Relaxed surfaces of KCu9Si4 (I4/mcm)

Miller indices refer to the conventional cell with roughly a = 8.2 Å, c = 11.7 Å. A slab's termination, or an adsorbate's site, needn't be the most stable one. Unless it was free, the lattice is the bulk crystal's, which may come from another functional.

A (110) slab (36 Cu, 4 K and 16 Si atoms), relaxed in r2SCAN:
56
Lattice="8.1437 0 0 -0.1212 8.1428 0 0 0 26.9909" pbc="T T F"
K 1.945 6.107 7.405
Cu 1.112 1.139 8.697
Cu 2.899 2.932 8.697
Si 6.903 5.221 8.716
Si 5.131 6.993 8.716
Cu 3.544 0.52 9.277
Cu 0.467 3.552 9.277
Cu 4.595 4.666 9.337
Cu 7.439 7.548 9.337
Cu 5.636 0.461 10.642
Si 7.744 1.542 10.571
Si 4.411 2.53 10.571
Cu 6.519 3.611 10.642
Si 2.47 4.438 10.571
Si 1.42 7.777 10.571
Cu 2.006 2.036 10.671
Cu 0.38 5.642 10.663
Cu 3.51 6.572 10.663
Cu 6.017 6.107 10.767
Cu 3.534 0.537 12.013
Cu 0.478 3.535 12.013
Cu 4.556 4.617 12.014
Cu 7.477 7.597 12.014
Cu 1.084 1.101 12.653
Cu 2.927 2.97 12.653
Si 6.971 5.168 12.694
Si 5.062 7.046 12.694
K 6.077 2.036 13.493
K 1.945 6.107 13.497
Si 2.96 1.096 14.297
Si 1.051 2.975 14.297
Cu 5.095 5.173 14.338
Cu 6.938 7.042 14.338
Cu 0.545 0.546 14.977
Cu 3.466 3.526 14.977
Cu 7.545 4.608 14.978
Cu 4.489 7.606 14.978
Cu 2.006 2.036 16.224
Cu 4.513 1.571 16.328
Cu 7.642 2.501 16.328
Cu 1.504 4.532 16.349
Cu 6.017 6.107 16.32
Cu 2.386 7.682 16.349
Si 6.602 0.366 16.42
Si 5.553 3.705 16.42
Si 3.612 5.613 16.419
Si 0.278 6.601 16.419
Cu 0.584 0.595 17.654
Cu 3.428 3.476 17.654
Cu 7.555 4.591 17.714
Cu 4.478 7.623 17.714
Si 2.891 1.149 18.275
Si 1.12 2.922 18.275
Cu 5.123 5.21 18.293
Cu 6.91 7.004 18.293
K 6.077 2.036 19.586

A (110) slab with O added as an adsorbate (36 Cu, 4 K, 1 O and 16 Si atoms), relaxed in r2SCAN with the first 29 atoms held:
57
Lattice="8.1437 0 0 -0.1212 8.1428 0 0 0 26.9909" pbc="T T F"
K 1.945 6.107 6.155
Cu 1.112 1.139 7.447
Cu 2.899 2.932 7.447
Si 6.903 5.221 7.466
Si 5.131 6.993 7.466
Cu 3.544 0.52 8.027
Cu 0.467 3.552 8.027
Cu 4.595 4.666 8.087
Cu 7.439 7.548 8.087
Si 7.744 1.542 9.321
Si 4.411 2.53 9.321
Si 2.47 4.438 9.321
Si 1.42 7.777 9.321
Cu 5.636 0.461 9.392
Cu 2.006 2.036 9.421
Cu 6.519 3.611 9.392
Cu 0.38 5.642 9.413
Cu 3.51 6.572 9.413
Cu 6.017 6.107 9.517
Cu 3.534 0.537 10.763
Cu 0.478 3.535 10.763
Cu 4.556 4.617 10.764
Cu 7.477 7.597 10.764
Cu 1.084 1.101 11.403
Cu 2.927 2.97 11.403
Si 6.971 5.168 11.444
Si 5.062 7.046 11.444
K 6.077 2.036 12.243
K 1.945 6.107 12.247
Si 2.945 1.091 13.043
Si 1.051 2.985 13.038
Cu 5.089 5.18 13.093
Cu 6.933 7.049 13.09
Cu 0.542 0.552 13.73
Cu 3.465 3.534 13.723
Cu 7.534 4.611 13.73
Cu 4.49 7.603 13.745
Cu 2.003 2.051 14.979
Cu 4.477 1.558 15.069
Cu 7.675 2.511 15.09
Cu 1.492 4.522 15.089
Cu 6.014 6.113 15.084
Si 0.304 6.613 15.147
Cu 2.403 7.729 15.119
Si 6.603 0.385 15.162
Si 5.55 3.672 15.151
Si 3.599 5.632 15.177
Cu 0.576 0.613 16.419
Cu 3.399 3.504 16.397
Cu 7.544 4.592 16.457
Cu 4.535 7.556 16.52
Cu 5.15 5.138 17.034
Cu 6.984 6.977 17.033
Si 2.782 1.247 17.068
Si 1.075 2.979 17.09
O 3.849 0.519 18.027
K 5.996 1.944 18.424

A (110) slab with O added as an adsorbate (36 Cu, 4 K, 1 O and 16 Si atoms), relaxed in r2SCAN with the first 29 atoms held:
57
Lattice="8.1437 0 0 -0.1212 8.1428 0 0 0 26.9909" pbc="T T F"
K 1.945 6.107 6.155
Cu 1.112 1.139 7.447
Cu 2.899 2.932 7.447
Si 6.903 5.221 7.466
Si 5.131 6.993 7.466
Cu 3.544 0.52 8.027
Cu 0.467 3.552 8.027
Cu 4.595 4.666 8.087
Cu 7.439 7.548 8.087
Si 7.744 1.542 9.321
Si 4.411 2.53 9.321
Si 2.47 4.438 9.321
Si 1.42 7.777 9.321
Cu 5.636 0.461 9.392
Cu 2.006 2.036 9.421
Cu 6.519 3.611 9.392
Cu 0.38 5.642 9.413
Cu 3.51 6.572 9.413
Cu 6.017 6.107 9.517
Cu 3.534 0.537 10.763
Cu 0.478 3.535 10.763
Cu 4.556 4.617 10.764
Cu 7.477 7.597 10.764
Cu 1.084 1.101 11.403
Cu 2.927 2.97 11.403
Si 6.971 5.168 11.444
Si 5.062 7.046 11.444
K 6.077 2.036 12.243
K 1.945 6.107 12.247
Si 1.055 2.967 13.042
Si 2.97 1.085 13.062
Cu 5.098 5.172 13.087
Cu 6.936 7.02 13.084
Cu 0.563 0.534 13.715
Cu 3.481 3.505 13.732
Cu 7.548 4.598 13.735
Cu 4.507 7.594 13.773
Cu 2 2.046 14.973
Si 6.632 0.334 15.067
Cu 4.526 1.544 15.127
Cu 7.623 2.47 15.074
Cu 1.523 4.538 15.1
Si 3.632 5.582 15.112
Cu 6.01 6.09 15.101
Cu 2.399 7.674 15.109
Si 0.273 6.601 15.187
Si 5.536 3.709 15.25
Cu 0.59 0.603 16.385
Cu 3.42 3.466 16.422
Cu 7.56 4.549 16.396
Cu 4.37 7.615 16.613
Si 2.848 1.171 17.04
Si 1.099 2.915 17.04
Cu 5.098 5.212 17.135
Cu 6.999 7.011 17.051
O 5.441 6.838 18.072
K 6.039 1.603 18.475
